Relaxed structures: P-3m1 Sc2C(0001) on Fm-3m LiF(100)

5 cells of Sc2C(0001) on 6 of LiF(100), with [1-100] along [011]; the film is strained by +1.3% and −2.5% in the plane and +0.3% along its normal. The learned potential PET-MAD placed the film on the substrate, for up to three pairs of terminations. DFT then relaxed up to 6 Å on each side of the interface, with the rest of the substrate held and the rest of the film rigid, and the same atoms of each slab alone.

The interface (15 C, 54 F, 54 Li and 30 Sc atoms), relaxed in r2SCAN+rVV10:
153
Lattice="-5.6093 0 0 -2.8046 -8.4139 0 0 0 44.8" pbc="T T F"
F -7.007 -7.012 6.515
F -4.202 -7.012 6.515
F -7.007 -4.207 6.515
F -4.202 -4.207 6.515
F -4.202 -1.403 6.515
F -1.398 -1.403 6.515
Li -5.608 -5.611 6.597
Li -2.803 -5.611 6.597
Li -5.608 -2.807 6.597
Li -2.803 -2.807 6.597
Li -5.608 -0.002 6.597
Li -2.803 -0.002 6.597
Li -7.007 -7.01 8.53
Li -4.203 -7.01 8.53
F -5.607 -5.61 8.541
F -2.802 -5.61 8.541
Li -7.007 -4.205 8.53
Li -4.203 -4.205 8.53
F -5.607 -2.805 8.541
F -2.802 -2.805 8.541
Li -4.203 -1.401 8.53
Li -1.398 -1.401 8.53
F -5.607 -0.001 8.541
F -2.802 -0.001 8.541
F -7.012 -7.012 10.53
F -4.207 -7.012 10.53
Li -5.609 -5.609 10.53
Li -2.805 -5.609 10.53
F -4.207 -4.207 10.53
F -1.402 -4.207 10.53
Li -5.609 -2.805 10.53
Li -2.805 -2.805 10.53
F -4.207 -1.402 10.53
F -1.402 -1.402 10.53
Li -2.805 0 10.53
Li 0 0 10.53
Li -7.012 -7.012 12.514
Li -4.207 -7.012 12.514
F -5.609 -5.609 12.514
F -2.805 -5.609 12.514
Li -4.207 -4.207 12.514
Li -1.402 -4.207 12.514
F -5.609 -2.805 12.514
F -2.805 -2.805 12.514
Li -4.207 -1.402 12.514
Li -1.402 -1.402 12.514
F -2.805 0 12.514
F 0 0 12.514
F -7.012 -7.012 14.497
F -4.207 -7.012 14.497
Li -5.609 -5.609 14.497
Li -2.805 -5.609 14.497
F -4.207 -4.207 14.497
F -1.402 -4.207 14.497
Li -5.609 -2.805 14.497
Li -2.805 -2.805 14.497
F -4.207 -1.402 14.497
F -1.402 -1.402 14.497
Li -2.805 0 14.497
Li 0 0 14.497
Li -7.012 -7.012 16.48
Li -4.207 -7.012 16.48
F -5.609 -5.609 16.48
F -2.805 -5.609 16.48
Li -4.207 -4.207 16.48
Li -1.402 -4.207 16.48
F -5.609 -2.805 16.48
F -2.805 -2.805 16.48
Li -4.207 -1.402 16.48
Li -1.402 -1.402 16.48
F -2.805 0 16.48
F 0 0 16.48
F -7.01 -6.989 18.472
F -4.205 -6.996 18.477
Li -5.608 -5.621 18.465
Li -2.801 -5.62 18.467
F -7.009 -4.206 18.455
F -4.205 -4.209 18.455
Li -5.606 -2.796 18.468
Li -2.803 -2.795 18.466
F -4.205 -1.427 18.473
F -1.4 -1.42 18.478
Li -5.598 -0.001 18.482
Li -2.812 -0.001 18.485
Li -7.008 -4.208 20.36
Li -4.203 -4.211 20.361
F -5.586 -0.003 20.411
F -2.819 -0.003 20.411
Li -4.198 -7.056 20.468
Li -7.011 -7.028 20.503
F -5.604 -5.531 20.516
F -2.802 -5.531 20.517
F -5.607 -2.888 20.52
F -2.799 -2.887 20.518
Li -4.206 -1.389 20.503
Li -1.394 -1.361 20.471
F -4.199 -7.023 22.314
F -1.394 -1.396 22.32
F -7.003 -6.906 22.388
F -4.199 -1.513 22.389
Li -5.544 -5.728 22.508
Li -2.74 -2.693 22.507
Li -2.847 -5.707 22.551
Li -5.651 -2.715 22.55
Li -2.794 -0.002 22.612
Li -0.002 -0.002 22.618
F -4.225 -4.447 23.245
F -1.422 -3.974 23.247
Sc -4.261 -5.09 25.549
Sc -1.455 -3.365 25.548
Sc -7.049 -6.875 25.684
Sc -4.244 -1.577 25.684
Sc -1.425 -0.019 25.731
C -2.367 -5.073 26.634
C -5.171 -3.378 26.635
C -5.161 -6.739 26.802
C -2.359 -1.716 26.8
C -5.159 -0.019 26.936
Sc -6.112 -5.052 28.01
Sc -3.309 -3.407 28.01
Sc -3.29 -6.711 28.105
Sc -6.096 -1.746 28.104
Sc -3.265 -0.022 28.16
Sc -5.229 -6.768 31.052
Sc -2.424 -5.085 31.052
Sc -5.229 -3.403 31.052
Sc -2.424 -1.72 31.052
Sc -5.229 -0.037 31.052
C -3.351 -6.771 32.293
C -6.156 -5.088 32.293
C -3.352 -3.405 32.293
C -6.156 -1.722 32.293
C -3.352 -0.04 32.293
Sc -7.085 -6.771 33.529
Sc -4.28 -5.088 33.529
Sc -1.476 -3.405 33.529
Sc -4.28 -1.723 33.529
Sc -1.476 -0.04 33.529
Sc -3.75 -6.785 36.483
Sc -6.554 -5.102 36.483
Sc -3.75 -3.419 36.483
Sc -0.945 -1.736 36.483
Sc -3.75 -0.054 36.483
C -7.482 -6.786 37.756
C -4.678 -5.103 37.756
C -1.873 -3.42 37.756
C -4.678 -1.737 37.756
C -1.873 -0.055 37.756
Sc -5.604 -6.786 38.931
Sc -2.799 -5.104 38.931
Sc -5.604 -3.421 38.931
Sc -2.799 -1.738 38.931
Sc -5.604 -0.055 38.931

The strained slab of P-3m1 Sc2C(0001) alone (15 C and 30 Sc atoms), relaxed in r2SCAN+rVV10:
45
Lattice="-5.6093 0 0 -2.8046 -8.4139 0 0 0 26.88" pbc="T T F"
Sc -7.204 -6.732 6.783
Sc -4.4 -5.049 6.783
Sc -1.595 -3.366 6.783
Sc -4.4 -1.683 6.783
Sc -1.595 -0.001 6.783
C -5.321 -6.732 7.888
C -2.517 -5.049 7.888
C -5.321 -3.366 7.888
C -2.517 -1.684 7.888
C -5.321 -0.001 7.888
Sc -3.454 -6.735 9.217
Sc -6.259 -5.052 9.217
Sc -3.454 -3.369 9.217
Sc -0.649 -1.686 9.217
Sc -3.454 -0.004 9.217
Sc -5.506 -6.745 12.202
Sc -2.701 -5.062 12.202
Sc -5.506 -3.379 12.202
Sc -2.701 -1.696 12.202
Sc -5.506 -0.014 12.202
C -3.628 -6.747 13.443
C -6.433 -5.065 13.443
C -3.628 -3.382 13.443
C -0.824 -1.699 13.443
C -3.629 -0.016 13.443
Sc -7.362 -6.747 14.679
Sc -4.557 -5.065 14.679
Sc -1.753 -3.382 14.679
Sc -4.557 -1.699 14.679
Sc -1.753 -0.016 14.679
Sc -4.027 -6.761 17.633
Sc -6.831 -5.078 17.633
Sc -4.027 -3.396 17.633
Sc -1.222 -1.713 17.633
Sc -4.027 -0.03 17.633
C -7.759 -6.762 18.907
C -4.955 -5.079 18.907
C -2.15 -3.397 18.907
C -4.955 -1.714 18.907
C -2.15 -0.031 18.907
Sc -5.881 -6.763 20.081
Sc -3.076 -5.08 20.081
Sc -5.88 -3.397 20.081
Sc -3.076 -1.715 20.081
Sc -0.271 -0.032 20.081
